Relaxed structures: Ti4MoWSe2Te10

A uniaxial stress strained Ti4MoWSe2Te10 along [010]. Positive strain is tensile. Indices refer to the conventional cell of the ordered crystal (Cm). The atoms and the rest of the lattice relaxed, so that the only stress is the imposed one.

Ti4MoWSe2Te10 (Cm), -1% uniaxial strain along [010], relaxed in r2SCAN+rVV10:
{"group": "Cm", "cell": {"a": 13.928, "b": 10.799, "c": 6.305, "beta": 99.64}, "sites": [["Mo", "2a", 0.0016, 0, 0.5135], ["Se", "2a", 0.3879, 0, 0.2917], ["Se", "2a", 0.3879, 0.5, 0.7933], ["Te", "2a", 0.1359, 0.5, 0.382], ["Te", "2a", 0.136, 0, 0.8826], ["Te", "4b", 0.1286, 0.3361, 0.8844], ["Te", "4b", 0.1297, 0.1634, 0.3848], ["Te", "4b", 0.3707, 0.3369, 0.294], ["Te", "4b", 0.3714, 0.1635, 0.7945], ["Ti", "4b", 0.4982, 0.3378, 0.001], ["Ti", "4b", 0.4985, 0.1646, 0.4979], ["W", "2a", 0.001, 0.5, 0.015]]}

Ti4MoWSe2Te10 (Cm), -1% uniaxial strain along [010], relaxed in rVV10:
{"group": "Cm", "cell": {"a": 13.935, "b": 10.946, "c": 6.392, "beta": 99.89}, "sites": [["Mo", "2a", 0.0018, 0, 0.5143], ["Se", "2a", 0.3857, 0.5, 0.7932], ["Se", "2a", 0.386, 0, 0.2919], ["Te", "2a", 0.1382, 0.5, 0.3848], ["Te", "2a", 0.1382, 0, 0.8853], ["Te", "4b", 0.1305, 0.3355, 0.8849], ["Te", "4b", 0.1317, 0.1638, 0.3853], ["Te", "4b", 0.3686, 0.3365, 0.2922], ["Te", "4b", 0.3695, 0.164, 0.7928], ["Ti", "4b", 0.4979, 0.3381, 0.0005], ["Ti", "4b", 0.4983, 0.1649, 0.4974], ["W", "2a", 0.0014, 0.5, 0.0157]]}

Ti4MoWSe2Te10 (Cm), -2% uniaxial strain along [010], relaxed in r2SCAN+rVV10:
{"group": "Cm", "cell": {"a": 13.977, "b": 10.69, "c": 6.325, "beta": 99.8}, "sites": [["Mo", "2a", 0.0018, 0, 0.5144], ["Se", "2a", 0.3879, 0, 0.2908], ["Se", "2a", 0.388, 0.5, 0.7923], ["Te", "2a", 0.1359, 0.5, 0.3828], ["Te", "2a", 0.1359, 0, 0.8834], ["Te", "4b", 0.1284, 0.3359, 0.8846], ["Te", "4b", 0.1297, 0.1636, 0.385], ["Te", "4b", 0.3707, 0.3368, 0.2926], ["Te", "4b", 0.3714, 0.1637, 0.7931], ["Ti", "4b", 0.4982, 0.3376, 0.0019], ["Ti", "4b", 0.4984, 0.1649, 0.4986], ["W", "2a", 0.0011, 0.5, 0.016]]}

Ti4MoWSe2Te10 (Cm), -2% uniaxial strain along [010], relaxed in rVV10:
{"group": "Cm", "cell": {"a": 13.985, "b": 10.835, "c": 6.412, "beta": 100.06}, "sites": [["Mo", "2a", 0.0019, 0, 0.5153], ["Se", "2a", 0.3857, 0.5, 0.7924], ["Se", "2a", 0.386, 0, 0.2909], ["Te", "2a", 0.1382, 0.5, 0.3856], ["Te", "2a", 0.1382, 0, 0.8861], ["Te", "4b", 0.1304, 0.3354, 0.8852], ["Te", "4b", 0.1317, 0.1638, 0.3856], ["Te", "4b", 0.3686, 0.3364, 0.2907], ["Te", "4b", 0.3696, 0.1641, 0.7912], ["Ti", "4b", 0.4979, 0.3378, 0.0013], ["Ti", "4b", 0.4983, 0.1651, 0.498], ["W", "2a", 0.0014, 0.5, 0.0168]]}

Ti4MoWSe2Te10 (Cm), -3% uniaxial strain along [010], relaxed in r2SCAN+rVV10:
{"group": "Cm", "cell": {"a": 14.025, "b": 10.581, "c": 6.345, "beta": 99.98}, "sites": [["Mo", "2a", 0.002, 0, 0.5156], ["Se", "2a", 0.3878, 0.5, 0.7914], ["Se", "2a", 0.3879, 0, 0.2899], ["Te", "2a", 0.136, 0.5, 0.3837], ["Te", "2a", 0.136, 0, 0.8844], ["Te", "4b", 0.1283, 0.3357, 0.8849], ["Te", "4b", 0.1297, 0.1636, 0.3853], ["Te", "4b", 0.3707, 0.3368, 0.2911], ["Te", "4b", 0.3715, 0.1638, 0.7916], ["Ti", "4b", 0.4981, 0.3375, 0.0026], ["Ti", "4b", 0.4984, 0.1651, 0.4991], ["W", "2a", 0.0012, 0.5, 0.0172]]}

Ti4MoWSe2Te10 (Cm), -3% uniaxial strain along [010], relaxed in rVV10:
{"group": "Cm", "cell": {"a": 14.036, "b": 10.725, "c": 6.433, "beta": 100.22}, "sites": [["Mo", "2a", 0.002, 0, 0.5163], ["Se", "2a", 0.3858, 0.5, 0.7915], ["Se", "2a", 0.3859, 0, 0.2901], ["Te", "2a", 0.1382, 0, 0.887], ["Te", "2a", 0.1382, 0.5, 0.3864], ["Te", "4b", 0.1303, 0.3353, 0.8854], ["Te", "4b", 0.1316, 0.164, 0.3859], ["Te", "4b", 0.3687, 0.3363, 0.2893], ["Te", "4b", 0.3696, 0.1643, 0.7898], ["Ti", "4b", 0.4979, 0.3375, 0.0021], ["Ti", "4b", 0.4982, 0.1653, 0.4985], ["W", "2a", 0.0015, 0.5, 0.018]]}

Ti4MoWSe2Te10 (Cm), -3% uniaxial strain along [010], other dimensions held, relaxed in r2SCAN+rVV10:
{"group": "Cm", "cell": {"a": 13.881, "b": 10.581, "c": 6.287, "beta": 99.46}, "sites": [["Mo", "2a", 0.0018, 0, 0.515], ["Se", "2a", 0.3866, 0.5, 0.7938], ["Se", "2a", 0.3866, 0, 0.2921], ["Te", "2a", 0.1369, 0.5, 0.3821], ["Te", "2a", 0.137, 0, 0.8829], ["Te", "4b", 0.1299, 0.3357, 0.8831], ["Te", "4b", 0.1311, 0.1637, 0.3836], ["Te", "4b", 0.3694, 0.3365, 0.2932], ["Te", "4b", 0.3702, 0.164, 0.7935], ["Ti", "4b", 0.4982, 0.3372, 0.0022], ["Ti", "4b", 0.4984, 0.1651, 0.499], ["W", "2a", 0.0012, 0.5, 0.0161]]}

Ti4MoWSe2Te10 (Cm), -3% uniaxial strain along [010], other dimensions held, relaxed in rVV10:
{"group": "Cm", "cell": {"a": 13.887, "b": 10.725, "c": 6.372, "beta": 99.75}, "sites": [["Mo", "2a", 0.0019, 0, 0.5158], ["Se", "2a", 0.3843, 0.5, 0.7937], ["Se", "2a", 0.3846, 0, 0.2924], ["Te", "2a", 0.1392, 0.5, 0.3854], ["Te", "2a", 0.1392, 0, 0.8857], ["Te", "4b", 0.1319, 0.3353, 0.8839], ["Te", "4b", 0.133, 0.1639, 0.3843], ["Te", "4b", 0.3674, 0.3361, 0.291], ["Te", "4b", 0.3683, 0.1644, 0.7915], ["Ti", "4b", 0.498, 0.3374, 0.0015], ["Ti", "4b", 0.4983, 0.1654, 0.4983], ["W", "2a", 0.0015, 0.5, 0.0173]]}
